Relaxed crystal structures

Ag6(TeO6)(O2) (R-3), relaxed in r2SCAN:
{"group": "R-3", "cell": {"a": 8.895, "c": 9.121}, "sites": [["Ag", "18f", 0.0387, 0.2549, 0.6941], ["Te", "3a", 0, 0, 0], ["O", "6c", 0, 0, 0.4272], ["O", "18f", 0.0913, 0.2087, 0.1211]]}

Cu6MoO8 (Pm-3), relaxed in r2SCAN:
{"group": "Pm-3", "cell": {"a": 5.433}, "sites": [["Cu", "6f", 0.2563, 0, 0.5], ["Mo", "1a", 0, 0, 0], ["O", "8i", 0.2308, 0.2308, 0.2308]]}
